Relaxed structures: Pmc21 AlInN2(010) [wurtzite (10-10)] on Fm-3m MgSe(100)

5 cells of AlInN2(010) on 6 of MgSe(100), with [001] along [001]; the film is strained by +1.5% and −0.5% in the plane and −0.2% along its normal. The learned potential PET-MAD placed the film on the substrate, for up to three pairs of terminations. DFT then relaxed up to 6 Å on each side of the interface, with the rest of the substrate held and the rest of the film rigid, and the same atoms of each slab alone.

The interface (40 Al, 40 In, 42 Mg, 80 N and 42 Se atoms), relaxed in r2SCAN+rVV10:
244
Lattice="3.8544 3.8544 0 -11.5633 11.5633 0 0 0 53.76" pbc="T T F"
Se -1.921 5.774 6.713
Se 1.934 5.774 6.713
Se -5.775 9.629 6.713
Se -1.921 9.629 6.713
Se -9.63 13.483 6.713
Se -5.775 13.483 6.713
Mg -3.849 3.851 6.926
Mg 0.005 3.851 6.926
Mg -7.704 7.705 6.926
Mg -3.849 7.705 6.926
Mg -11.558 11.559 6.926
Mg -7.704 11.559 6.926
Mg -1.926 1.928 9.45
Mg 1.928 1.928 9.45
Mg -5.781 5.783 9.45
Mg -1.926 5.783 9.45
Mg -9.635 9.637 9.45
Mg -5.781 9.637 9.45
Se -0.002 3.852 9.556
Se 3.853 3.852 9.556
Se -3.856 7.706 9.556
Se -0.002 7.706 9.556
Se -7.71 11.561 9.556
Se -3.856 11.561 9.556
Mg 0 0 12.244
Se -1.927 1.927 12.244
Se 1.927 1.927 12.244
Mg -3.854 3.854 12.244
Mg 0 3.854 12.244
Se -5.782 5.782 12.244
Se -1.927 5.782 12.244
Mg -7.709 7.709 12.244
Mg -3.854 7.709 12.244
Se -9.636 9.636 12.244
Se -5.782 9.636 12.244
Mg -7.709 11.563 12.244
Se 0 0 14.97
Mg -1.927 1.927 14.97
Mg 1.927 1.927 14.97
Se -3.854 3.854 14.97
Se 0 3.854 14.97
Mg -5.782 5.782 14.97
Mg -1.927 5.782 14.97
Se -7.709 7.709 14.97
Se -3.854 7.709 14.97
Mg -9.636 9.636 14.97
Mg -5.782 9.636 14.97
Se -7.709 11.563 14.97
Mg 0 0 17.695
Se -1.927 1.927 17.695
Se 1.927 1.927 17.695
Mg -3.854 3.854 17.695
Mg 0 3.854 17.695
Se -5.782 5.782 17.695
Se -1.927 5.782 17.695
Mg -7.709 7.709 17.695
Mg -3.854 7.709 17.695
Se -9.636 9.636 17.695
Se -5.782 9.636 17.695
Mg -7.709 11.563 17.695
Mg 1.923 5.775 20.319
Mg -1.935 9.633 20.319
Mg -5.785 13.489 20.285
Se 0 3.847 20.432
Se -3.854 3.857 20.433
Se -7.718 7.724 20.429
Se -3.863 7.711 20.433
Se -11.55 11.555 20.429
Se -7.711 11.563 20.414
Mg -5.783 9.646 20.51
Mg -9.629 13.492 20.511
Mg -1.925 5.786 20.557
Mg -0.011 0.049 22.965
Mg -3.832 3.877 22.979
Mg -7.663 7.7 22.965
Se -1.918 5.789 23.213
Se -5.8 9.672 23.179
Se -9.605 13.476 23.179
Se -1.905 1.905 23.612
Se -5.806 5.806 23.613
Se -5.788 13.489 23.954
Mg 0.087 3.67 24.074
Mg -4.048 7.804 24.075
Mg -7.757 11.526 24.578
N 0.443 3.56 26.155
In 1.964 5.085 26.217
N -4.16 8.163 26.156
In -2.635 9.684 26.218
N -6.577 10.579 26.263
In -5.039 12.043 26.32
N -8.705 12.707 26.264
In -7.241 14.245 26.321
N -1.85 5.871 26.42
In -0.401 7.319 26.483
Al 1.288 2.012 26.971
Al -5.709 9.008 26.971
Al -1.044 4.34 27.103
Al -3.38 6.677 27.104
N -0.081 0.678 27.196
N -7.043 7.64 27.195
N -2.376 2.99 27.311
N -4.731 5.345 27.312
Al -8.002 11.281 27.281
N -9.334 9.95 27.421
N 1.841 2.612 28.734
N -5.108 9.562 28.734
N -0.445 4.913 28.843
N -2.807 7.276 28.843
Al 3.173 3.951 28.945
Al -3.77 10.895 28.945
Al 0.882 6.252 29.015
Al -1.469 8.604 29.016
N -7.404 11.88 28.95
Al -6.076 13.208 29.074
N -1.43 1.623 29.832
N -3.768 3.953 29.836
N -6.098 6.291 29.832
In 0.123 3.172 29.895
In -2.208 5.513 29.887
In -4.549 7.844 29.895
N -8.372 8.558 29.851
In -6.815 10.097 29.918
N -10.726 10.912 29.851
In -9.187 12.468 29.918
In 2.017 5.115 31.933
In -0.295 7.428 31.933
In -2.608 9.741 31.933
In -4.921 12.053 31.933
In -7.233 14.366 31.933
N 0.468 3.559 32.012
N -1.845 5.872 32.012
N -4.157 8.185 32.012
N -6.47 10.497 32.012
N -8.783 12.81 32.012
Al 1.247 2.029 32.876
Al -1.066 4.341 32.876
Al -3.378 6.654 32.876
Al -5.691 8.967 32.876
Al -8.004 11.279 32.876
N -0.095 0.694 33.028
N -2.408 3.007 33.028
N -4.721 5.32 33.028
N -7.033 7.632 33.028
N -9.346 9.945 33.028
N 1.835 2.623 34.566
N -0.477 4.935 34.566
N -2.79 7.248 34.566
N -5.103 9.561 34.566
N -7.415 11.873 34.566
Al 3.176 3.957 34.72
Al 0.863 6.27 34.72
Al -1.45 8.583 34.72
Al -3.762 10.895 34.72
Al -6.075 13.208 34.72
N -1.458 1.633 35.584
N -3.771 3.946 35.584
N -6.083 6.259 35.584
N -8.396 8.572 35.584
N -10.709 10.884 35.584
In 0.092 3.187 35.661
In -2.22 5.5 35.661
In -4.533 7.812 35.661
In -6.846 10.125 35.661
In -9.158 12.438 35.661
In 2.017 5.115 37.684
In -0.295 7.428 37.684
In -2.608 9.741 37.684
In -4.921 12.053 37.684
In -7.233 14.366 37.684
N 0.468 3.559 37.762
N -1.845 5.872 37.762
N -4.157 8.185 37.762
N -6.47 10.497 37.762
N -8.783 12.81 37.762
Al 1.247 2.029 38.627
Al -1.066 4.341 38.627
Al -3.378 6.654 38.627
Al -5.691 8.967 38.627
Al -8.004 11.279 38.627
N -0.095 0.694 38.779
N -2.408 3.007 38.779
N -4.721 5.32 38.779
N -7.033 7.632 38.779
N -9.346 9.945 38.779
N 1.835 2.623 40.316
N -0.477 4.935 40.316
N -2.79 7.248 40.316
N -5.103 9.561 40.316
N -7.415 11.873 40.316
Al 3.176 3.957 40.47
Al 0.863 6.27 40.47
Al -1.45 8.583 40.47
Al -3.762 10.895 40.47
Al -6.075 13.208 40.47
N -1.458 1.633 41.335
N -3.771 3.946 41.335
N -6.083 6.259 41.335
N -8.396 8.572 41.335
N -10.709 10.884 41.335
In 0.092 3.187 41.412
In -2.22 5.5 41.412
In -4.533 7.812 41.412
In -6.846 10.125 41.412
In -9.158 12.438 41.412
In 2.033 5.126 43.439
In -0.28 7.438 43.439
In -2.592 9.751 43.439
In -4.905 12.064 43.439
In -7.218 14.376 43.439
N 0.479 3.57 43.499
N -1.834 5.883 43.499
N -4.146 8.195 43.499
N -6.459 10.508 43.499
N -8.772 12.821 43.499
Al 1.246 2.024 44.314
Al -1.067 4.337 44.314
Al -3.379 6.65 44.314
Al -5.692 8.962 44.314
Al -8.005 11.275 44.314
N -0.087 0.693 44.531
N -2.4 3.006 44.531
N -4.713 5.318 44.531
N -7.025 7.631 44.531
N -9.338 9.943 44.531
N 1.833 2.609 46.053
N -0.48 4.921 46.053
N -2.792 7.234 46.053
N -5.105 9.547 46.053
N -7.418 11.859 46.053
Al 3.171 3.949 46.293
Al 0.858 6.261 46.293
Al -1.454 8.574 46.293
Al -3.767 10.886 46.293
Al -6.08 13.199 46.293
In -0.048 3.038 46.897
In -2.361 5.351 46.897
In -4.673 7.663 46.897
In -6.986 9.976 46.897
In -9.299 12.289 46.897
N -1.489 1.602 47.071
N -3.802 3.915 47.071
N -6.114 6.227 47.071
N -8.427 8.54 47.071
N -10.74 10.853 47.071

The strained slab of Pmc21 AlInN2(010) [wurtzite (10-10)] alone (40 Al, 40 In and 80 N atoms), relaxed in r2SCAN+rVV10:
160
Lattice="3.8544 3.8544 0 -11.5633 11.5633 0 0 0 34.56" pbc="T T F"
N 0.438 3.537 6.885
N -1.875 5.849 6.885
N -4.187 8.162 6.885
N -6.5 10.475 6.885
N -8.813 12.787 6.885
In 1.883 4.981 7.029
In -0.43 7.294 7.029
In -2.742 9.607 7.029
In -5.055 11.919 7.029
In -7.368 14.232 7.029
Al 1.243 2.03 7.65
Al -1.069 4.342 7.65
Al -3.382 6.655 7.65
Al -5.694 8.967 7.65
Al -8.007 11.28 7.651
N -0.097 0.689 7.893
N -2.409 3.002 7.893
N -4.722 5.315 7.893
N -7.035 7.627 7.893
N -9.347 9.94 7.893
N 1.837 2.623 9.422
N -0.476 4.936 9.423
N -2.788 7.249 9.423
N -5.101 9.561 9.422
N -7.414 11.874 9.423
Al 3.168 3.954 9.626
Al 0.855 6.267 9.625
Al -1.457 8.58 9.625
Al -3.77 10.893 9.626
Al -6.083 13.205 9.626
N -1.453 1.647 10.448
N -3.765 3.959 10.448
N -6.078 6.272 10.448
N -8.391 8.585 10.448
N -10.703 10.898 10.448
In 0.101 3.2 10.504
In -2.211 5.513 10.504
In -4.524 7.826 10.504
In -6.837 10.138 10.504
In -9.149 12.451 10.504
In 2.016 5.119 12.541
In -0.297 7.432 12.541
In -2.61 9.745 12.541
In -4.922 12.057 12.541
In -7.235 14.37 12.541
N 0.467 3.563 12.62
N -1.846 5.876 12.62
N -4.159 8.189 12.62
N -6.471 10.501 12.62
N -8.784 12.814 12.62
Al 1.246 2.033 13.484
Al -1.067 4.345 13.484
Al -3.38 6.658 13.484
Al -5.692 8.971 13.484
Al -8.005 11.283 13.484
N -0.097 0.698 13.636
N -2.409 3.011 13.636
N -4.722 5.324 13.636
N -7.035 7.636 13.636
N -9.347 9.949 13.636
N 1.834 2.627 15.173
N -0.479 4.939 15.173
N -2.791 7.252 15.173
N -5.104 9.565 15.173
N -7.417 11.877 15.173
Al 3.175 3.961 15.328
Al 0.862 6.274 15.328
Al -1.451 8.587 15.328
Al -3.763 10.899 15.328
Al -6.076 13.212 15.328
N -1.459 1.637 16.192
N -3.772 3.95 16.192
N -6.085 6.263 16.192
N -8.397 8.575 16.192
N -10.71 10.888 16.192
In 0.091 3.191 16.269
In -2.222 5.504 16.269
In -4.534 7.816 16.269
In -6.847 10.129 16.269
In -9.16 12.442 16.269
In 2.016 5.119 18.292
In -0.297 7.432 18.292
In -2.61 9.745 18.292
In -4.922 12.057 18.292
In -7.235 14.37 18.292
N 0.467 3.563 18.37
N -1.846 5.876 18.37
N -4.159 8.189 18.37
N -6.471 10.501 18.37
N -8.784 12.814 18.37
Al 1.246 2.033 19.235
Al -1.067 4.345 19.235
Al -3.38 6.658 19.235
Al -5.692 8.971 19.235
Al -8.005 11.283 19.235
N -0.097 0.698 19.387
N -2.409 3.011 19.387
N -4.722 5.324 19.387
N -7.035 7.636 19.387
N -9.347 9.949 19.387
N 1.834 2.627 20.924
N -0.479 4.939 20.924
N -2.791 7.252 20.924
N -5.104 9.565 20.924
N -7.417 11.877 20.924
Al 3.175 3.961 21.078
Al 0.862 6.274 21.078
Al -1.451 8.587 21.078
Al -3.763 10.899 21.078
Al -6.076 13.212 21.078
N -1.459 1.637 21.943
N -3.772 3.95 21.943
N -6.085 6.263 21.943
N -8.397 8.575 21.943
N -10.71 10.888 21.943
In 0.091 3.191 22.02
In -2.222 5.504 22.02
In -4.534 7.816 22.02
In -6.847 10.129 22.02
In -9.16 12.442 22.02
In 2.032 5.13 24.047
In -0.281 7.442 24.047
In -2.594 9.755 24.047
In -4.906 12.068 24.047
In -7.219 14.38 24.047
N 0.478 3.574 24.107
N -1.835 5.887 24.107
N -4.148 8.199 24.107
N -6.46 10.512 24.107
N -8.773 12.825 24.107
Al 1.245 2.028 24.922
Al -1.068 4.341 24.922
Al -3.381 6.654 24.922
Al -5.693 8.966 24.922
Al -8.006 11.279 24.922
N -0.089 0.697 25.138
N -2.401 3.009 25.138
N -4.714 5.322 25.138
N -7.027 7.635 25.138
N -9.339 9.947 25.138
N 1.832 2.613 26.661
N -0.481 4.925 26.661
N -2.794 7.238 26.661
N -5.106 9.551 26.661
N -7.419 11.863 26.661
Al 3.17 3.952 26.901
Al 0.857 6.265 26.901
Al -1.456 8.578 26.901
Al -3.768 10.89 26.901
Al -6.081 13.203 26.901
In -0.049 3.042 27.505
In -2.362 5.355 27.505
In -4.675 7.667 27.505
In -6.987 9.98 27.505
In -9.3 12.293 27.505
N -1.49 1.606 27.678
N -3.803 3.919 27.678
N -6.116 6.231 27.678
N -8.428 8.544 27.678
N -10.741 10.857 27.678
